Relaxed structures: Cmcm VB(010) on F-43m AlP(110)

9 cells of VB(010) on 4 of AlP(110), with [10-3] along [1-1-1]; the film is strained by +4.1% and +0.6% in the plane and −0.6% along its normal. The learned potential PET-MAD placed the film on the substrate, for up to three pairs of terminations. DFT then relaxed up to 6 Å on each side of the interface, with the rest of the substrate held and the rest of the film rigid, and the same atoms of each slab alone.

The interface (40 Al, 54 B, 40 P and 54 V atoms), relaxed in r2SCAN+rVV10:
188
Lattice="7.7267 5.4636 0 -7.7267 5.4636 0 0 0 43.2" pbc="T T F"
P -0.005 1.223 6.898
P -3.868 6.686 6.898
P -0.005 6.686 6.898
P 3.858 6.686 6.898
Al -1.936 2.326 7.506
Al 1.927 2.326 7.506
Al -1.936 7.79 7.506
Al 1.927 7.79 7.506
Al -0.001 0.003 8.92
Al -3.864 5.467 8.92
Al -0.001 5.466 8.92
Al 3.862 5.466 8.92
P -5.797 4.099 9.015
P -1.934 4.099 9.015
P 1.93 4.099 9.015
P 5.793 4.099 9.015
P 0 1.342 10.913
P -3.863 6.806 10.913
P 0 6.806 10.913
P 3.863 6.806 10.913
Al -1.93 2.717 10.952
Al 1.933 2.717 10.952
Al -1.93 8.181 10.952
Al 1.933 8.181 10.952
Al 0 0 12.86
P -5.795 4.098 12.86
P -1.932 4.098 12.86
P 1.932 4.098 12.86
P 5.795 4.098 12.86
Al -3.863 5.464 12.86
Al 0 5.464 12.86
Al 3.863 5.464 12.86
P 0 1.366 14.792
Al -1.932 2.732 14.792
Al 1.932 2.732 14.792
P -3.863 6.83 14.792
P 0 6.83 14.792
P 3.863 6.83 14.792
Al -1.932 8.195 14.792
Al 1.932 8.195 14.792
Al 0 0 16.723
P -5.795 4.098 16.723
P -1.932 4.098 16.723
P 1.932 4.098 16.723
P 5.795 4.098 16.723
Al -3.863 5.464 16.723
Al 0 5.464 16.723
Al 3.863 5.464 16.723
P 0 1.366 18.655
Al -1.932 2.732 18.655
Al 1.932 2.732 18.655
P -3.863 6.83 18.655
P 0 6.83 18.655
P 3.863 6.83 18.655
Al -1.932 8.195 18.655
Al 1.932 8.195 18.655
P 5.786 4.163 20.531
Al 0.049 10.856 20.513
P -5.734 4.073 20.641
P -1.929 4.084 20.6
P 1.88 4.097 20.602
Al 3.802 5.447 20.565
Al -3.828 5.472 20.605
Al -0.011 5.509 20.617
P 0.002 1.261 22.408
Al -1.99 2.543 22.413
P -3.798 6.995 22.441
Al 1.872 2.697 22.511
P 0.04 6.96 22.498
Al -1.857 8.371 22.497
P 3.783 6.671 22.574
Al 2.029 8.287 22.686
P -1.802 3.756 24.335
Al -0.49 5.626 24.404
Al -0.188 0.727 24.67
Al 3.348 5.66 24.706
Al -3.316 6.637 24.678
P -1.756 9.171 24.834
P 1.748 3.299 24.865
P -5.305 4.19 24.878
V -0.492 2.867 26.2
V -3.094 4.569 26.21
V -5.637 6.466 26.215
V 3.822 3.437 26.265
V 1.272 5.252 26.313
V 5.525 5.816 26.3
V -1.341 7.167 26.323
V 2.9 7.702 26.295
V 0.345 9.487 26.273
B -0.054 0.704 26.942
B -2.651 2.498 26.947
B -0.908 4.981 26.94
B -3.483 6.765 26.944
B 1.673 3.132 27.008
B -5.23 4.352 27.019
B 3.389 5.551 26.975
B 0.799 7.386 26.969
B -1.792 9.222 27.043
B 0.799 1.915 27.902
B -1.775 3.74 27.884
B 2.527 4.345 27.944
B 6.814 4.968 27.936
B -4.349 5.564 27.914
B -0.057 6.173 27.934
B 4.233 6.775 27.925
B -2.646 7.986 27.944
B 1.651 8.594 27.949
V -1.343 1.628 28.58
V 2.946 2.211 28.587
V -3.92 3.437 28.595
V 0.362 4.055 28.585
V 4.658 4.665 28.611
V -6.499 5.262 28.589
V -2.203 5.851 28.576
V 2.098 6.472 28.602
V -0.49 8.294 28.613
V 0.804 1.916 30.241
V -1.777 3.738 30.238
V -4.351 5.562 30.245
V -0.058 6.167 30.246
V 4.235 6.775 30.247
V -2.633 7.986 30.249
V 2.515 4.345 30.251
V 6.809 4.958 30.251
V 1.659 8.598 30.253
B -1.345 1.615 30.902
B 2.947 2.222 30.902
B -3.921 3.436 30.902
B 0.372 4.043 30.902
B 4.664 4.65 30.902
B -6.497 5.257 30.902
B -2.204 5.864 30.902
B 2.089 6.472 30.902
B -0.487 8.293 30.902
B -0.488 2.83 31.913
B 3.804 3.437 31.913
B -3.064 4.652 31.913
B 1.229 5.259 31.913
B 5.521 5.866 31.913
B -5.639 6.473 31.913
B -1.347 7.08 31.913
B 2.946 7.687 31.913
B 0.37 9.508 31.913
V -0.059 0.706 32.551
V -2.634 2.527 32.551
V 1.658 3.134 32.551
V -5.21 4.348 32.551
V -0.917 4.955 32.551
V 3.375 5.562 32.551
V -3.493 6.776 32.551
V 0.8 7.383 32.551
V -1.776 9.204 32.551
V -0.486 2.828 34.213
V 3.806 3.435 34.213
V -3.062 4.649 34.213
V 1.231 5.256 34.213
V 5.523 5.864 34.213
V -5.638 6.471 34.213
V -1.345 7.078 34.213
V 2.948 7.685 34.213
V 0.372 9.506 34.213
B -0.057 0.704 34.853
B -2.633 2.525 34.853
B 1.66 3.132 34.853
B -5.208 4.346 34.853
B -0.916 4.954 34.853
B 3.377 5.561 34.853
B -3.491 6.775 34.853
B 0.801 7.382 34.853
B -1.774 9.203 34.853
B 0.802 1.917 35.872
B -1.774 3.738 35.872
B 2.519 4.345 35.872
B 6.811 4.952 35.872
B -4.349 5.559 35.872
B -0.057 6.167 35.872
B 4.236 6.774 35.872
B -2.632 7.988 35.872
B 1.66 8.595 35.872
V -1.346 1.615 36.392
V 2.946 2.222 36.392
V -3.922 3.436 36.392
V 0.371 4.043 36.392
V 4.663 4.65 36.392
V -6.497 5.257 36.392
V -2.205 5.864 36.392
V 2.088 6.471 36.392
V -0.488 8.293 36.392

The strained slab of Cmcm VB(010) alone (54 B and 54 V atoms), relaxed in r2SCAN+rVV10:
108
Lattice="7.7267 5.4636 0 -7.7267 5.4636 0 0 0 23.04" pbc="T T F"
V -0.487 2.869 6.498
V 3.806 3.477 6.498
V -3.062 4.691 6.498
V 1.23 5.298 6.498
V 5.523 5.905 6.498
V -5.638 6.512 6.498
V -1.345 7.119 6.498
V 2.947 7.726 6.498
V 0.372 9.547 6.498
B -0.057 0.745 7.03
B -2.633 2.566 7.03
B 1.66 3.173 7.03
B -5.208 4.387 7.03
B -0.916 4.994 7.03
B 3.377 5.601 7.03
B -3.491 6.815 7.03
B 0.801 7.422 7.03
B -1.774 9.244 7.03
B 0.801 1.959 8.062
B -1.775 3.78 8.062
B 2.518 4.387 8.062
B 6.811 4.994 8.062
B -4.35 5.601 8.062
B -0.058 6.208 8.062
B 4.235 6.815 8.062
B -2.633 8.03 8.062
B 1.66 8.637 8.062
V -1.345 1.655 8.691
V 2.947 2.262 8.691
V -3.921 3.476 8.691
V 0.372 4.083 8.691
V 4.664 4.691 8.691
V -6.496 5.298 8.691
V -2.204 5.905 8.691
V 2.089 6.512 8.691
V -0.487 8.333 8.691
V 0.801 1.959 10.366
V -1.775 3.78 10.366
V 2.518 4.387 10.366
V 6.811 4.994 10.366
V -4.35 5.602 10.366
V -0.058 6.208 10.366
V 4.235 6.816 10.366
V -2.633 8.03 10.366
V 1.659 8.637 10.366
B -1.345 1.655 11.018
B 2.948 2.262 11.018
B -3.92 3.476 11.018
B 0.372 4.083 11.018
B 4.665 4.69 11.018
B -6.496 5.297 11.018
B -2.203 5.905 11.018
B 2.089 6.512 11.018
B -0.486 8.333 11.018
B -0.488 2.87 12.028
B 3.805 3.477 12.028
B -3.063 4.692 12.028
B 1.229 5.299 12.028
B 5.522 5.906 12.028
B -5.639 6.513 12.028
B -1.346 7.12 12.028
B 2.946 7.727 12.028
B 0.371 9.548 12.028
V -0.058 0.746 12.666
V -2.634 2.567 12.666
V 1.659 3.174 12.666
V -5.209 4.388 12.666
V -0.917 4.995 12.666
V 3.376 5.602 12.666
V -3.492 6.816 12.666
V 0.801 7.423 12.666
V -1.775 9.245 12.666
V -0.486 2.868 14.329
V 3.807 3.475 14.329
V -3.061 4.689 14.329
V 1.231 5.296 14.329
V 5.524 5.904 14.329
V -5.637 6.511 14.329
V -1.344 7.118 14.329
V 2.948 7.725 14.329
V 0.373 9.546 14.329
B -0.057 0.744 14.969
B -2.632 2.565 14.969
B 1.66 3.172 14.969
B -5.208 4.386 14.969
B -0.915 4.994 14.969
B 3.377 5.601 14.969
B -3.491 6.815 14.969
B 0.802 7.422 14.969
B -1.774 9.243 14.969
B 0.802 1.957 15.988
B -1.773 3.778 15.988
B 2.519 4.385 15.988
B 6.812 4.992 15.988
B -4.349 5.6 15.988
B -0.056 6.207 15.988
B 4.236 6.814 15.988
B -2.632 8.028 15.988
B 1.661 8.635 15.988
V -1.346 1.655 16.507
V 2.947 2.262 16.507
V -3.921 3.476 16.507
V 0.371 4.083 16.507
V 4.664 4.69 16.507
V -6.497 5.297 16.507
V -2.204 5.904 16.507
V 2.088 6.511 16.507
V -0.487 8.333 16.507

The interface (40 Al, 54 B, 40 P and 54 V atoms), relaxed in r2SCAN+rVV10:
188
Lattice="7.7267 5.4636 0 -7.7267 5.4636 0 0 0 43.2" pbc="T T F"
P -0.005 1.223 6.741
P -3.868 6.686 6.741
P -0.005 6.686 6.741
P 3.858 6.686 6.741
Al -1.936 2.326 7.349
Al 1.927 2.326 7.349
Al -1.936 7.79 7.349
Al 1.927 7.79 7.349
Al -0.001 0.003 8.763
Al -3.864 5.467 8.763
Al -0.001 5.466 8.763
Al 3.862 5.466 8.763
P -5.797 4.099 8.858
P -1.934 4.099 8.858
P 1.93 4.099 8.858
P 5.793 4.099 8.858
P 0 1.342 10.757
Al -1.93 2.717 10.795
Al 1.933 2.717 10.795
P -3.863 6.806 10.757
P 0 6.806 10.757
P 3.863 6.806 10.757
Al -1.93 8.181 10.795
Al 1.933 8.181 10.795
Al 0 0 12.703
P -5.795 4.098 12.703
P -1.932 4.098 12.703
P 1.932 4.098 12.703
P 5.795 4.098 12.703
Al -3.863 5.464 12.703
Al 0 5.464 12.703
Al 3.863 5.464 12.703
P 0 1.366 14.635
Al -1.932 2.732 14.635
Al 1.932 2.732 14.635
P -3.863 6.83 14.635
P 0 6.83 14.635
P 3.863 6.83 14.635
Al -1.932 8.195 14.635
Al 1.932 8.195 14.635
Al 0 0 16.567
P -5.795 4.098 16.567
P -1.932 4.098 16.567
P 1.932 4.098 16.567
P 5.795 4.098 16.567
Al -3.863 5.464 16.567
Al 0 5.464 16.567
Al 3.863 5.464 16.567
P 0 1.366 18.498
Al -1.932 2.732 18.498
Al 1.932 2.732 18.498
P -3.863 6.83 18.498
P 0 6.83 18.498
P 3.863 6.83 18.498
Al -1.932 8.195 18.498
Al 1.932 8.195 18.498
P -5.8 4.126 20.422
P 1.956 4.092 20.437
P 5.779 4.105 20.419
Al -3.847 5.444 20.419
Al 0.01 5.415 20.386
Al 3.87 5.486 20.429
Al 7.71 5.464 20.419
P -1.915 4.071 20.472
P -0.016 6.857 22.237
P 3.893 6.934 22.307
Al -1.962 8.162 22.312
Al 1.919 8.2 22.315
P 0.038 1.311 22.372
Al 1.903 2.725 22.369
P -3.887 6.793 22.352
Al -1.845 2.753 22.461
P 1.913 4.147 24.228
P 5.694 4.136 24.152
Al 3.813 5.542 24.172
Al 0.271 5.973 24.347
Al -0.048 10.835 24.272
Al -3.81 5.749 24.442
P -1.814 3.878 24.621
P 1.728 8.887 24.602
B 1.016 7.489 25.836
B -2.444 2.595 25.946
B 1.849 3.212 25.936
B -4.986 4.509 25.851
B -0.773 4.995 25.916
B -1.531 9.241 25.977
B 0.174 0.843 26.102
B -3.251 6.922 26.097
B 3.613 5.707 26.206
V -0.299 2.893 26.525
V 4.04 3.541 26.5
V -2.877 4.756 26.55
V 1.466 5.322 26.49
V 5.742 5.957 26.486
V -5.434 6.61 26.523
V -1.138 7.152 26.488
V 3.166 7.778 26.49
V 0.587 9.642 26.538
V 1.878 3.248 28.143
V -5.008 4.466 28.121
V -0.709 5.06 28.142
V 1.018 7.488 28.111
V -1.571 9.318 28.141
V 0.153 0.818 28.209
V -2.42 2.627 28.152
V 3.583 5.676 28.231
V -3.285 6.886 28.204
B -0.277 2.937 28.802
B 4.015 3.547 28.795
B -2.856 4.76 28.816
B 1.435 5.372 28.798
B 5.733 5.972 28.801
B -5.428 6.582 28.812
B -1.131 7.182 28.79
B 3.15 7.8 28.792
B 0.58 9.615 28.809
B -1.143 1.726 29.839
B 3.15 2.341 29.837
B -3.72 3.548 29.823
B 0.579 4.156 29.822
B 4.887 4.751 29.838
B -6.277 5.361 29.837
B -1.983 5.967 29.832
B 2.281 6.593 29.831
B -0.275 8.396 29.815
V 1.007 2.03 30.491
V -1.57 3.847 30.482
V 2.723 4.459 30.49
V 7.026 5.058 30.493
V -4.139 5.668 30.49
V 0.152 6.276 30.478
V 4.438 6.888 30.49
V -2.419 8.095 30.485
V 1.863 8.706 30.476
V -1.137 1.726 32.123
V 3.156 2.333 32.123
V -3.712 3.547 32.123
V 0.581 4.154 32.123
V 4.873 4.761 32.123
V -6.288 5.368 32.123
V -1.995 5.975 32.123
V 2.298 6.582 32.123
V -0.278 8.404 32.123
B 1.01 2.029 32.777
B -1.565 3.85 32.777
B 2.728 4.457 32.777
B 7.02 5.064 32.777
B -4.141 5.671 32.777
B 0.152 6.278 32.777
B 4.445 6.886 32.777
B -2.424 8.1 32.777
B 1.869 8.707 32.777
B 0.151 0.814 33.813
B -2.424 2.636 33.813
B 1.868 3.243 33.813
B -5 4.457 33.813
B -0.707 5.064 33.813
B 3.585 5.671 33.813
B -3.283 6.885 33.813
B 1.01 7.492 33.813
B -1.566 9.313 33.813
V -0.277 2.939 34.407
V 4.015 3.546 34.407
V -2.853 4.761 34.407
V 1.44 5.368 34.407
V 5.732 5.975 34.407
V -5.428 6.582 34.407
V -1.136 7.189 34.407
V 3.157 7.796 34.407
V 0.581 9.617 34.407
V 0.152 0.817 36.183
V -2.424 2.638 36.183
V 1.869 3.245 36.183
V -5 4.459 36.183
V -0.707 5.066 36.183
V 3.586 5.673 36.183
V -3.282 6.888 36.183
V 1.01 7.495 36.183
V -1.565 9.316 36.183
B -0.275 2.94 36.496
B 4.018 3.547 36.496
B -2.851 4.761 36.496
B 1.442 5.368 36.496
B 5.735 5.975 36.496
B -5.426 6.582 36.496
B -1.133 7.189 36.496
B 3.159 7.796 36.496
B 0.583 9.617 36.496

The strained slab of Cmcm VB(010) alone (54 B and 54 V atoms), relaxed in r2SCAN+rVV10:
108
Lattice="7.7267 5.4636 0 -7.7267 5.4636 0 0 0 24" pbc="T T F"
B 0.156 0.814 6.735
B -2.419 2.635 6.735
B 1.873 3.242 6.735
B -4.995 4.456 6.735
B -0.702 5.063 6.735
B 3.59 5.67 6.735
B -3.278 6.885 6.735
B 1.015 7.492 6.735
B -1.561 9.313 6.735
V -0.274 2.939 7.141
V 4.019 3.546 7.141
V -2.849 4.761 7.141
V 1.443 5.368 7.141
V 5.736 5.975 7.141
V -5.425 6.582 7.141
V -1.132 7.189 7.141
V 3.16 7.796 7.141
V 0.585 9.617 7.141
V 0.155 0.814 8.888
V -2.421 2.636 8.888
V 1.872 3.243 8.888
V -4.996 4.457 8.888
V -0.704 5.064 8.888
V 3.589 5.671 8.888
V -3.279 6.885 8.888
V 1.013 7.492 8.888
V -1.562 9.313 8.888
B -0.274 2.939 9.483
B 4.018 3.546 9.483
B -2.85 4.76 9.483
B 1.443 5.367 9.483
B 5.735 5.974 9.483
B -5.426 6.582 9.483
B -1.133 7.189 9.483
B 3.16 7.796 9.483
B 0.584 9.617 9.483
B -1.133 1.725 10.53
B 3.16 2.332 10.53
B -3.708 3.546 10.53
B 0.584 4.153 10.53
B 4.877 4.76 10.53
B -6.284 5.368 10.53
B -1.991 5.975 10.53
B 2.301 6.582 10.53
B -0.274 8.403 10.53
V 1.013 2.029 11.183
V -1.562 3.85 11.183
V 2.731 4.457 11.183
V 7.023 5.064 11.183
V -4.138 5.671 11.183
V 0.155 6.278 11.183
V 4.448 6.885 11.183
V -2.421 8.099 11.183
V 1.872 8.706 11.183
V -1.133 1.726 12.822
V 3.159 2.333 12.822
V -3.709 3.547 12.822
V 0.584 4.154 12.822
V 4.876 4.761 12.822
V -6.284 5.368 12.822
V -1.992 5.975 12.822
V 2.301 6.582 12.822
V -0.275 8.403 12.822
B 1.014 2.029 13.476
B -1.562 3.85 13.476
B 2.731 4.457 13.476
B 7.023 5.064 13.476
B -4.137 5.671 13.476
B 0.155 6.278 13.476
B 4.448 6.885 13.476
B -2.42 8.099 13.476
B 1.872 8.706 13.476
B 0.154 0.814 14.512
B -2.421 2.635 14.512
B 1.872 3.242 14.512
B -4.997 4.456 14.512
B -0.704 5.063 14.512
B 3.589 5.67 14.512
B -3.28 6.885 14.512
B 1.013 7.492 14.512
B -1.562 9.313 14.512
V -0.274 2.939 15.106
V 4.019 3.546 15.106
V -2.85 4.76 15.106
V 1.443 5.367 15.106
V 5.736 5.974 15.106
V -5.425 6.581 15.106
V -1.133 7.189 15.106
V 3.16 7.796 15.106
V 0.584 9.617 15.106
V 0.155 0.816 16.882
V -2.421 2.638 16.882
V 1.872 3.245 16.882
V -4.996 4.459 16.882
V -0.704 5.066 16.882
V 3.589 5.673 16.882
V -3.279 6.887 16.882
V 1.013 7.494 16.882
V -1.562 9.315 16.882
B -0.272 2.939 17.195
B 4.021 3.546 17.195
B -2.847 4.761 17.195
B 1.445 5.368 17.195
B 5.738 5.975 17.195
B -5.423 6.582 17.195
B -1.13 7.189 17.195
B 3.162 7.796 17.195
B 0.587 9.617 17.195
